Relaxed surfaces of ZnLa3S4Ba2 (I4/mmm)

Miller indices refer to the conventional cell with roughly a = 4.3 Å, c = 30.6 Å. A slab's termination, or an adsorbate's site, needn't be the most stable one. Unless it was free, the lattice is the bulk crystal's, which may come from another functional.

A (001) slab (2 Ba, 3 La, 4 S and 1 Zn atoms), relaxed in r2SCAN:
10
Lattice="4.3519 0 0 0 4.3519 0 0 0 28.1124" pbc="T T F"
Ba 0 0 7.907
S 2.176 2.176 8.015
S 0 0 10.967
La 2.176 2.176 10.979
La 0 0 14.056
Zn 2.176 2.176 14.056
S 0 0 17.145
La 2.176 2.176 17.134
S 2.176 2.176 20.098
Ba 0 0 20.206

A (001) slab with Ba2La3S2Zn beyond the crystal's formula (8 Ba, 12 La, 14 S and 4 Zn atoms, net moment 1.4 μB), relaxed in r2SCAN:
38
Lattice="4.3519 0 0 0 8.7038 0 0 0 43.597" pbc="T T F"
Ba 0 0.001 7.918
Ba 0 4.351 7.918
S 2.176 6.528 8.024
S 0 0.004 10.976
S 0 4.349 10.976
La 2.176 6.528 10.989
La 2.176 2.176 11.067
Zn 2.176 2.176 14.034
Zn 2.176 6.528 14.045
La 0 4.381 14.057
La 0 8.675 14.057
S 0 0.005 17.095
La 2.176 2.176 17.096
S 0 4.347 17.093
La 2.176 6.528 17.123
S 2.176 2.175 20.075
S 2.176 6.529 20.091
Ba 0 0.002 20.214
Ba 0 4.35 20.211
Ba 2.176 2.174 23.383
Ba 2.176 6.53 23.386
S 0 0.001 23.522
S 0 4.351 23.506
La 0 0 26.501
S 2.176 2.171 26.502
La 0 4.352 26.474
S 2.176 6.533 26.504
La 2.176 2.205 29.54
La 2.176 6.499 29.54
Zn 0 0 29.563
Zn 0 4.352 29.552
La 0 0 32.53
S 2.176 2.172 32.621
La 0 4.352 32.609
S 2.176 6.531 32.621
S 0 4.352 35.573
Ba 2.176 2.175 35.679
Ba 2.176 6.528 35.679

A (001) slab with Ba2 beyond the crystal's formula (4 Ba, 3 La, 4 S and 1 Zn atoms, net moment 0.3 μB), relaxed in r2SCAN:
12
Lattice="4.3519 0 0 0 4.3519 0 0 0 34.4569" pbc="T T F"
Ba 0 0 7.981
S 0 0 11.096
Ba 2.176 2.176 11.131
La 0 0 14.154
S 2.176 2.176 14.188
Zn 0 0 17.228
La 2.176 2.176 17.228
La 0 0 20.303
S 2.176 2.176 20.269
Ba 2.176 2.176 23.325
S 0 0 23.361
Ba 0 0 26.476

A (001) slab with Ba2S2 beyond the crystal's formula (4 Ba, 3 La, 6 S and 1 Zn atoms), relaxed in r2SCAN:
14
Lattice="4.3519 0 0 0 4.3519 0 0 0 34.7171" pbc="T T F"
S 0 0 7.97
Ba 2.176 2.176 7.996
Ba 0 0 11.174
S 2.176 2.176 11.265
S 0 0 14.3
La 2.176 2.176 14.271
La 0 0 17.359
Zn 2.176 2.176 17.359
S 0 0 20.417
La 2.176 2.176 20.446
Ba 0 0 23.543
S 2.176 2.176 23.452
S 0 0 26.747
Ba 2.176 2.176 26.721
